Relaxed structures: I4/mmm MoSi2(001) on R-3c GaF3(01-12)

5 cells of MoSi2(001) on 2 of GaF3(01-12), with [120] along [20-2-1]; the film is strained by +2.9% and −4.5% in the plane and +0.9% along its normal. The learned potential PET-MAD placed the film on the substrate, for up to three pairs of terminations. DFT then relaxed up to 6 Å on each side of the interface, with the rest of the substrate held and the rest of the film rigid, and the same atoms of each slab alone.

The interface (72 F, 24 Ga, 15 Mo and 30 Si atoms), relaxed in r2SCAN+rVV10:
141
Lattice="4.8291 5.2051 0 -4.8291 5.2051 0 0 0 46.08" pbc="T T F"
F -3.034 4.509 6.541
F 1.796 4.509 6.541
F -1.341 2.786 7.759
F -0.794 5.444 7.817
F 4.035 5.444 7.817
F -1.341 7.991 7.759
Ga -2.37 4.38 8.15
Ga 2.459 4.38 8.15
Ga -0.003 1.753 8.489
Ga -0.003 6.958 8.489
F 0.973 3.287 8.766
F -3.268 6.013 8.755
F 1.561 6.013 8.755
F 0.973 8.492 8.766
F -1.802 4.224 10.014
F 3.027 4.224 10.014
F -0.721 1.61 10.174
F -0.721 6.815 10.174
F 1.517 2.462 11.38
F -3.938 5.069 11.374
F 0.891 5.069 11.374
F 1.517 7.667 11.38
Ga -2.404 4.059 11.82
Ga 2.425 4.059 11.82
Ga 0.007 1.45 11.897
Ga 0.007 6.655 11.897
F -0.879 3.056 12.337
F -1.536 5.658 12.337
F 3.293 5.658 12.337
F -0.879 8.261 12.337
F 0.657 1.268 13.622
F -3.072 3.871 13.622
F 1.757 3.871 13.622
F 0.657 6.473 13.622
F -1.536 2.083 14.907
F -0.879 4.686 14.907
F 3.95 4.686 14.907
F -1.536 7.288 14.907
Ga 0 1.087 15.388
Ga -2.415 3.69 15.388
Ga 2.415 3.69 15.388
Ga 0 6.292 15.388
F 0.879 2.693 15.869
F -3.293 5.296 15.869
F 1.536 5.296 15.869
F 0.879 7.898 15.869
F -0.657 0.906 17.154
F -1.757 3.508 17.154
F 3.072 3.508 17.154
F -0.657 6.111 17.154
F 1.536 1.721 18.439
F -3.951 4.324 18.439
F 0.879 4.324 18.439
F 1.536 6.926 18.439
Ga 0 0.725 18.92
Ga -2.415 3.327 18.92
Ga 2.415 3.327 18.92
Ga 0 5.93 18.92
F -0.879 2.331 19.4
F -1.536 4.934 19.4
F 3.293 4.934 19.4
F -0.879 7.536 19.4
F 1.757 3.146 20.686
F -4.172 5.749 20.686
F 0.657 5.749 20.686
F 1.757 8.351 20.686
F -0.879 3.961 21.971
F -1.536 6.564 21.971
F 3.293 6.564 21.971
F -0.879 9.166 21.971
Ga -0.015 0.377 22.44
Ga 2.423 2.963 22.401
Ga -0.001 5.547 22.429
Ga -2.422 2.958 22.528
F 0.908 1.964 22.936
F 1.533 4.54 22.94
F -3.337 4.583 22.932
F 0.844 7.14 22.904
F -1.635 7.997 24.144
F -1.874 2.754 24.228
F 4.161 5.339 24.233
F -0.616 5.423 24.236
F -3.359 6.286 25.444
F 0.922 3.572 25.46
Ga -2.351 7.814 25.796
F 0.782 8.831 25.903
Ga -0.054 0.067 25.979
Ga -0.124 5.066 25.985
F 1.357 6.158 26.084
F -1.669 4.196 26.384
F 3.248 4.141 26.54
F -0.971 1.555 26.555
F -1.083 6.699 26.569
Ga 2.171 7.787 26.898
F 0.365 4.143 27.78
F -3.841 5.617 27.757
Si 2.051 7.936 29.33
Si 0.129 3.874 29.46
Si 3.084 4.887 29.492
Si -3.733 5.795 29.456
Si -0.855 6.862 29.452
Mo 2.055 2.687 30.628
Mo -0.81 1.768 30.706
Mo -1.811 4.78 30.732
Mo 1.109 5.895 30.692
Mo 0.14 9.014 30.71
Si 0.148 3.795 32.004
Si 3.046 4.857 31.972
Si -3.73 5.867 32.01
Si -0.847 6.88 31.964
Si 2.076 7.958 31.986
Si -0.83 1.712 33.303
Si 2.073 2.751 33.3
Si -1.795 4.827 33.309
Si 1.104 5.879 33.302
Si 0.139 8.987 33.304
Mo 0.138 3.79 34.604
Mo 3.035 4.831 34.604
Mo -3.725 5.872 34.604
Mo -0.828 6.913 34.604
Mo 2.07 7.954 34.604
Si -0.828 1.71 35.887
Si 2.07 2.751 35.887
Si -1.793 4.832 35.887
Si 1.104 5.874 35.887
Si 0.138 8.997 35.887
Si 0.136 3.788 37.198
Si 3.033 4.829 37.198
Si -3.728 5.87 37.198
Si -0.83 6.911 37.198
Si 2.067 7.952 37.198
Mo -0.83 1.704 38.447
Mo 2.068 2.745 38.447
Mo -1.795 4.827 38.447
Mo 1.102 5.868 38.447
Mo 0.136 8.991 38.447
Si 0.135 3.787 39.711
Si 3.032 4.829 39.711
Si -3.729 5.87 39.711
Si -0.831 6.91 39.711
Si 2.066 7.952 39.711

The strained slab of I4/mmm MoSi2(001) alone (15 Mo and 30 Si atoms), relaxed in r2SCAN+rVV10:
45
Lattice="4.8291 5.2051 0 -4.8291 5.2051 0 0 0 24" pbc="T T F"
Si 0.187 3.72 6.876
Si 3.084 4.761 6.876
Si -3.677 5.802 6.876
Si -0.779 6.843 6.876
Si 2.118 7.884 6.876
Mo -0.779 1.637 8.099
Mo 2.118 2.679 8.099
Mo -1.745 4.761 8.099
Mo 1.152 5.801 8.099
Mo 0.187 8.925 8.099
Si 0.187 3.72 9.385
Si 3.084 4.761 9.385
Si -3.677 5.802 9.385
Si -0.779 6.843 9.385
Si 2.118 7.884 9.385
Si -0.779 1.637 10.701
Si 2.118 2.678 10.701
Si -1.745 4.76 10.701
Si 1.152 5.801 10.701
Si 0.186 8.924 10.701
Mo 0.186 3.719 12.002
Mo 3.083 4.76 12.002
Mo -3.677 5.801 12.002
Mo -0.78 6.842 12.002
Mo 2.118 7.883 12.002
Si -0.78 1.638 13.285
Si 2.118 2.679 13.285
Si -1.745 4.761 13.285
Si 1.152 5.802 13.285
Si 0.186 8.925 13.285
Si 0.184 3.717 14.596
Si 3.081 4.758 14.596
Si -3.68 5.799 14.596
Si -0.782 6.84 14.596
Si 2.115 7.881 14.596
Mo -0.782 1.633 15.845
Mo 2.116 2.674 15.845
Mo -1.747 4.756 15.845
Mo 1.15 5.797 15.845
Mo 0.184 8.92 15.845
Si 0.182 3.716 17.109
Si 3.08 4.757 17.109
Si -3.681 5.798 17.109
Si -0.783 6.839 17.109
Si 2.114 7.88 17.109
